Relaxed structures: P6422 TaSi2(10-10) on F-43m ZnSe(110)

3 cells of TaSi2(10-10) on 4 of ZnSe(110), with [1-21-3] along [1-10]; the film is strained by −0.5% and −3.3% in the plane and +0.8% along its normal. The learned potential PET-MAD placed the film on the substrate, for up to three pairs of terminations. DFT then relaxed up to 6 Å on each side of the interface, with the rest of the substrate held and the rest of the film rigid, and the same atoms of each slab alone.

The interface (40 Se, 54 Si, 27 Ta and 40 Zn atoms), relaxed in r2SCAN+rVV10:
161
Lattice="7.9828 0 0 0 11.2894 0 0 0 44.8" pbc="T T F"
Se 3.988 4.357 6.779
Se 7.98 4.357 6.779
Se 3.988 10.001 6.779
Se 7.98 10.001 6.779
Zn 1.991 3.236 7.412
Zn 5.983 3.236 7.412
Zn 1.991 8.88 7.412
Zn 5.983 8.88 7.412
Zn 0.001 5.633 8.848
Zn 3.992 5.633 8.848
Zn 0.001 11.277 8.848
Zn 3.992 11.277 8.848
Se 1.995 1.408 8.949
Se 5.987 1.408 8.949
Se 1.995 7.052 8.949
Se 5.987 7.052 8.949
Zn 1.997 2.833 10.948
Zn 5.989 2.833 10.948
Se 0.001 4.252 10.904
Se 3.992 4.252 10.904
Zn 1.997 8.478 10.948
Zn 5.989 8.478 10.948
Se 0.001 9.897 10.904
Se 3.992 9.897 10.904
Zn 0 0 12.918
Zn 3.991 0 12.918
Se 1.996 1.411 12.918
Se 5.987 1.411 12.918
Zn 0 5.645 12.918
Zn 3.991 5.645 12.918
Se 1.996 7.056 12.918
Se 5.987 7.056 12.918
Zn 1.996 2.822 14.913
Zn 5.987 2.822 14.913
Se 0 4.234 14.913
Se 3.991 4.234 14.913
Zn 1.996 8.467 14.913
Zn 5.987 8.467 14.913
Se 0 9.878 14.913
Se 3.991 9.878 14.913
Zn 0 0 16.909
Zn 3.991 0 16.909
Se 1.996 1.411 16.909
Se 5.987 1.411 16.909
Zn 0 5.645 16.909
Zn 3.991 5.645 16.909
Se 1.996 7.056 16.909
Se 5.987 7.056 16.909
Zn 1.996 2.822 18.905
Zn 5.987 2.822 18.905
Se 0 4.234 18.905
Se 3.991 4.234 18.905
Zn 1.996 8.467 18.905
Zn 5.987 8.467 18.905
Se 0 9.878 18.905
Se 3.991 9.878 18.905
Se 1.992 7.031 20.846
Se 6.036 1.322 20.855
Se 1.996 1.381 20.864
Zn 4.012 5.685 20.864
Zn 7.945 5.675 20.878
Se 5.976 7.111 20.916
Zn 3.996 11.268 20.928
Zn 0.053 11.209 20.956
Se 4.039 4.078 22.728
Zn 6.051 2.724 22.799
Zn 1.965 2.837 22.782
Zn 2.076 8.49 22.788
Se 7.943 4.23 22.872
Zn 5.935 8.614 22.879
Se 0.056 9.867 22.994
Se 3.943 10.015 23.006
Se 2.147 6.815 24.547
Zn 4.235 5.283 24.73
Se 5.886 7.165 24.785
Se 5.56 1.429 24.922
Se 1.595 1.561 24.88
Zn 7.925 5.641 24.88
Zn 0.712 10.293 25.434
Zn 3.542 11.052 25.4
Ta 3.692 7.202 26.606
Ta 0.976 3.401 26.738
Ta 6.292 11.015 26.735
Si 2.474 9.413 27.058
Si 4.701 4.974 27.165
Si 7.427 8.842 27.153
Si 5.204 1.963 27.288
Si 7.867 5.557 27.269
Si 2.115 1.297 27.376
Si 2.316 5.341 27.825
Si 4.99 9.066 27.777
Si 7.606 1.598 27.901
Ta 3.897 0.002 28.58
Ta 1.155 7.554 28.612
Ta 0.735 10.668 28.632
Ta 3.397 3.149 28.673
Ta 6.518 3.809 28.661
Ta 6.066 6.854 28.654
Si 0.966 3.457 29.439
Si 3.613 7.223 29.384
Si 6.298 10.971 29.439
Si 7.411 8.817 30.035
Si 2.5 9.371 30.008
Si 2.12 1.286 30.059
Si 5.157 1.85 30.06
Si 4.758 5.072 30.058
Si 7.825 5.618 30.072
Ta 7.628 1.568 30.723
Ta 2.3 5.337 30.711
Ta 4.955 9.098 30.707
Si 3.877 0.042 31.348
Si 6.043 6.86 31.345
Si 1.211 7.587 31.333
Si 0.734 10.615 31.342
Si 3.385 3.096 31.36
Si 6.532 3.81 31.353
Si 0.973 3.455 32.049
Si 3.628 7.217 32.028
Si 6.291 10.977 32.044
Ta 2.091 1.246 32.792
Ta 5.168 1.895 32.795
Ta 4.752 5.009 32.792
Ta 7.829 5.658 32.795
Ta 7.413 8.772 32.792
Ta 2.507 9.422 32.795
Si 7.621 1.572 33.559
Si 2.3 5.336 33.559
Si 4.96 9.099 33.559
Si 3.415 3.176 34.192
Si 6.505 3.732 34.191
Si 6.076 6.939 34.192
Si 1.183 7.496 34.191
Si 0.754 10.702 34.192
Si 3.844 11.259 34.191
Ta 0.968 3.453 34.839
Ta 3.629 7.217 34.839
Ta 6.29 10.98 34.839
Si 2.034 1.188 35.476
Si 5.229 1.958 35.477
Si 4.695 4.952 35.476
Si 7.89 5.721 35.477
Si 7.356 8.715 35.476
Si 2.568 9.484 35.477
Si 7.622 1.571 36.288
Si 2.3 5.334 36.288
Si 4.961 9.097 36.288
Ta 3.871 0.075 36.901
Ta 3.393 3.067 36.903
Ta 6.532 3.838 36.901
Ta 6.054 6.831 36.903
Ta 1.21 7.601 36.901
Ta 0.732 10.594 36.903
Si 0.971 3.452 37.64
Si 3.631 7.215 37.64
Si 6.292 10.978 37.64
Si 1.799 1.239 38.126
Si 5.472 1.903 38.131
Si 4.46 5.002 38.126
Si 0.15 5.666 38.131
Si 7.121 8.765 38.126
Si 2.811 9.429 38.131

The strained slab of P6422 TaSi2(10-10) alone (54 Si and 27 Ta atoms), relaxed in r2SCAN+rVV10:
81
Lattice="7.9828 0 0 0 11.2894 0 0 0 25.6" pbc="T T F"
Ta 0.983 3.437 7.064
Ta 3.644 7.2 7.064
Ta 6.305 10.963 7.064
Si 2.23 1.34 7.425
Si 5.063 1.773 7.428
Si 4.892 5.103 7.424
Si 7.723 5.536 7.427
Si 7.552 8.866 7.425
Si 2.402 9.299 7.428
Si 7.636 1.555 8.144
Si 2.314 5.318 8.144
Si 4.975 9.082 8.144
Ta 3.463 3.157 8.944
Ta 6.487 3.717 8.944
Ta 6.124 6.921 8.944
Ta 1.165 7.48 8.944
Ta 0.802 10.684 8.944
Ta 3.826 11.244 8.944
Si 0.984 3.436 9.696
Si 3.644 7.199 9.696
Si 6.306 10.962 9.696
Si 2.127 1.311 10.332
Si 5.161 1.801 10.332
Si 4.788 5.074 10.332
Si 7.822 5.564 10.332
Si 7.449 8.837 10.332
Si 2.5 9.327 10.332
Ta 7.636 1.554 11.002
Ta 2.314 5.317 11.002
Ta 4.974 9.081 11.002
Si 3.875 0.026 11.655
Si 3.411 3.081 11.655
Si 6.536 3.789 11.655
Si 6.072 6.844 11.655
Si 1.214 7.552 11.655
Si 0.75 10.607 11.655
Si 0.983 3.436 12.337
Si 3.644 7.199 12.337
Si 6.305 10.962 12.337
Ta 2.104 1.229 13.094
Ta 5.181 1.878 13.097
Ta 4.765 4.992 13.094
Ta 7.842 5.641 13.097
Ta 7.426 8.755 13.094
Ta 2.52 9.404 13.097
Si 7.635 1.555 13.862
Si 2.313 5.318 13.862
Si 4.974 9.081 13.862
Si 3.429 3.158 14.494
Si 6.519 3.715 14.494
Si 6.09 6.921 14.494
Si 1.197 7.478 14.494
Si 0.768 10.685 14.494
Si 3.858 11.241 14.494
Ta 0.981 3.436 15.141
Ta 3.642 7.199 15.141
Ta 6.303 10.962 15.141
Si 2.047 1.171 15.778
Si 5.242 1.941 15.779
Si 4.708 4.934 15.778
Si 7.903 5.704 15.779
Si 7.369 8.697 15.778
Si 2.581 9.467 15.779
Si 7.635 1.553 16.59
Si 2.313 5.316 16.59
Si 4.974 9.08 16.59
Ta 3.884 0.058 17.204
Ta 3.406 3.05 17.205
Ta 6.545 3.821 17.204
Ta 6.067 6.813 17.205
Ta 1.223 7.584 17.204
Ta 0.745 10.576 17.205
Si 0.984 3.434 17.942
Si 3.645 7.198 17.942
Si 6.306 10.961 17.942
Si 1.812 1.221 18.428
Si 5.485 1.885 18.433
Si 4.473 4.984 18.428
Si 0.163 5.649 18.433
Si 7.134 8.748 18.428
Si 2.824 9.412 18.433

The interface (40 Se, 54 Si, 27 Ta and 40 Zn atoms), relaxed in r2SCAN+rVV10:
161
Lattice="7.9828 0 0 0 11.2894 0 0 0 44.8" pbc="T T F"
Se 3.988 4.357 6.64
Se 7.98 4.357 6.64
Se 3.988 10.001 6.64
Se 7.98 10.001 6.64
Zn 1.991 3.236 7.272
Zn 5.983 3.236 7.272
Zn 1.991 8.88 7.272
Zn 5.983 8.88 7.272
Zn 0.001 5.633 8.709
Zn 3.992 5.633 8.709
Zn 0.001 11.277 8.709
Zn 3.992 11.277 8.709
Se 1.995 1.408 8.81
Se 5.987 1.408 8.81
Se 1.995 7.052 8.81
Se 5.987 7.052 8.81
Zn 1.997 2.833 10.808
Zn 5.989 2.833 10.808
Se 0.001 4.252 10.765
Se 3.992 4.252 10.765
Zn 1.997 8.478 10.808
Zn 5.989 8.478 10.808
Se 0.001 9.897 10.765
Se 3.992 9.897 10.765
Zn 0 0 12.778
Zn 3.991 0 12.778
Se 1.996 1.411 12.778
Se 5.987 1.411 12.778
Zn 0 5.645 12.778
Zn 3.991 5.645 12.778
Se 1.996 7.056 12.778
Se 5.987 7.056 12.778
Zn 1.996 2.822 14.774
Zn 5.987 2.822 14.774
Se 0 4.234 14.774
Se 3.991 4.234 14.774
Zn 1.996 8.467 14.774
Zn 5.987 8.467 14.774
Se 0 9.878 14.774
Se 3.991 9.878 14.774
Zn 0 0 16.77
Zn 3.991 0 16.77
Se 1.996 1.411 16.77
Se 5.987 1.411 16.77
Zn 0 5.645 16.77
Zn 3.991 5.645 16.77
Se 1.996 7.056 16.77
Se 5.987 7.056 16.77
Zn 1.996 2.822 18.765
Zn 5.987 2.822 18.765
Se 0 4.234 18.765
Se 3.991 4.234 18.765
Zn 1.996 8.467 18.765
Zn 5.987 8.467 18.765
Se 0 9.878 18.765
Se 3.991 9.878 18.765
Zn 3.963 5.633 20.737
Se 1.959 7.011 20.707
Se 5.966 7.005 20.715
Zn 0.001 0.019 20.778
Zn 4.009 0.047 20.76
Se 1.997 1.431 20.773
Se 6.008 1.447 20.774
Zn 7.958 5.601 20.767
Zn 1.957 8.585 22.53
Zn 5.936 8.517 22.588
Se 3.996 4.215 22.714
Se 3.951 9.887 22.718
Zn 1.977 2.814 22.804
Zn 6.004 2.857 22.795
Se 0.019 4.267 22.817
Se 7.915 9.871 22.752
Se 5.681 1.057 24.476
Se 2.246 7.282 24.549
Se 1.789 1.049 24.564
Zn 4.111 5.652 24.654
Se 6.17 7.234 24.654
Zn 0.213 5.785 24.765
Zn 7.676 10.918 25.041
Zn 3.707 10.657 25.144
Si 2.89 8.321 26.666
Si 6.284 8.491 26.746
Si 5.673 1.138 26.809
Si 1.022 1.222 26.816
Si 0.278 4.678 26.826
Si 3.664 4.801 26.786
Si 3.343 1.079 27.537
Si 5.943 4.775 27.521
Si 0.634 8.532 27.463
Ta 4.477 10.088 27.963
Ta 7.42 10.761 28.026
Ta 7.177 2.627 28.238
Ta 2.113 3.246 28.228
Ta 1.83 6.344 28.237
Ta 4.731 6.97 28.226
Si 7.271 6.635 28.737
Si 4.643 2.936 28.827
Si 1.974 10.467 28.773
Si 6.135 8.807 29.542
Si 5.778 0.771 29.563
Si 0.837 1.27 29.598
Si 0.439 4.573 29.618
Si 3.496 5.027 29.61
Si 3.093 8.332 29.573
Ta 3.305 1.036 30.241
Ta 0.625 8.561 30.196
Ta 5.96 4.797 30.274
Si 4.385 10.093 30.845
Si 7.048 2.56 30.884
Si 2.205 3.26 30.889
Si 1.728 6.344 30.887
Si 4.866 7.037 30.872
Si 7.521 10.781 30.851
Si 4.623 2.911 31.537
Si 7.295 6.688 31.53
Si 1.963 10.438 31.513
Ta 5.749 0.709 32.314
Ta 0.843 1.358 32.317
Ta 0.427 4.472 32.314
Ta 3.504 5.121 32.317
Ta 3.088 8.235 32.314
Ta 6.165 8.884 32.317
Si 3.297 1.036 33.077
Si 5.958 4.799 33.077
Si 0.636 8.562 33.077
Si 7.095 2.641 33.728
Si 2.158 3.193 33.728
Si 1.773 6.404 33.728
Si 4.819 6.956 33.728
Si 4.434 10.167 33.728
Si 7.48 10.719 33.728
Ta 4.627 2.915 34.352
Ta 7.288 6.678 34.352
Ta 1.966 10.441 34.352
Si 5.711 0.693 35.049
Si 0.389 4.456 35.049
Si 3.05 8.22 35.049
Si 0.882 1.375 35.052
Si 3.543 5.138 35.052
Si 6.204 8.901 35.052
Si 3.297 1.035 35.636
Si 5.958 4.798 35.636
Si 0.636 8.561 35.636
Ta 7.076 2.601 36.438
Ta 2.179 3.228 36.434
Ta 1.754 6.364 36.438
Ta 4.84 6.991 36.434
Ta 4.415 10.127 36.438
Ta 7.501 10.755 36.434
Si 4.624 2.919 37.207
Si 7.285 6.682 37.207
Si 1.963 10.445 37.207
Si 5.747 0.622 37.937
Si 0.869 1.428 37.929
Si 0.425 4.385 37.937
Si 3.53 5.192 37.929
Si 3.086 8.148 37.937
Si 6.191 8.955 37.929
Ta 3.307 1.025 38.25
Ta 5.968 4.788 38.25
Ta 0.646 8.551 38.25

The strained slab of P6422 TaSi2(10-10) alone (54 Si and 27 Ta atoms), relaxed in r2SCAN+rVV10:
81
Lattice="7.9828 0 0 0 11.2894 0 0 0 25.6" pbc="T T F"
Si 5.596 0.981 7.077
Si 0.974 1.089 7.079
Si 0.274 4.744 7.077
Si 3.635 4.852 7.079
Si 2.935 8.507 7.077
Si 6.296 8.615 7.079
Si 3.286 1.036 7.668
Si 5.947 4.799 7.668
Si 0.625 8.562 7.668
Ta 7.125 2.627 8.35
Ta 2.106 3.207 8.35
Ta 1.803 6.39 8.35
Ta 4.766 6.97 8.35
Ta 4.464 10.153 8.35
Ta 7.428 10.733 8.35
Si 4.615 2.918 9.003
Si 7.277 6.681 9.003
Si 1.955 10.444 9.003
Si 5.745 0.793 9.743
Si 0.824 1.278 9.744
Si 0.423 4.556 9.743
Si 3.485 5.041 9.744
Si 3.084 8.319 9.743
Si 6.146 8.804 9.744
Ta 3.285 1.036 10.436
Ta 5.946 4.799 10.436
Ta 0.624 8.562 10.436
Si 7.03 2.568 11.06
Si 2.2 3.266 11.06
Si 1.709 6.331 11.06
Si 4.861 7.029 11.06
Si 4.37 10.094 11.06
Si 7.522 10.792 11.06
Si 4.615 2.918 11.733
Si 7.277 6.681 11.733
Si 1.955 10.444 11.733
Ta 5.737 0.711 12.503
Ta 0.831 1.36 12.506
Ta 0.415 4.474 12.503
Ta 3.492 5.123 12.506
Ta 3.076 8.237 12.503
Ta 6.153 8.886 12.506
Si 3.285 1.038 13.266
Si 5.946 4.801 13.266
Si 0.624 8.564 13.266
Si 7.083 2.643 13.917
Si 2.146 3.195 13.918
Si 1.761 6.406 13.917
Si 4.807 6.958 13.918
Si 4.422 10.169 13.917
Si 7.468 10.721 13.918
Ta 4.615 2.917 14.541
Ta 7.276 6.68 14.541
Ta 1.954 10.443 14.541
Si 5.699 0.695 15.238
Si 0.87 1.377 15.241
Si 0.377 4.458 15.238
Si 3.531 5.14 15.241
Si 3.038 8.221 15.238
Si 6.192 8.903 15.241
Si 3.285 1.037 15.825
Si 5.946 4.8 15.825
Si 0.624 8.563 15.825
Ta 7.064 2.603 16.627
Ta 2.167 3.23 16.623
Ta 1.742 6.366 16.627
Ta 4.828 6.993 16.623
Ta 4.403 10.129 16.627
Ta 7.489 10.756 16.623
Si 4.612 2.921 17.396
Si 7.273 6.684 17.396
Si 1.951 10.447 17.396
Si 5.735 0.624 18.127
Si 0.857 1.43 18.118
Si 0.413 4.387 18.127
Si 3.518 5.194 18.118
Si 3.074 8.15 18.127
Si 6.179 8.957 18.118
Ta 3.295 1.027 18.439
Ta 5.956 4.79 18.439
Ta 0.634 8.553 18.439
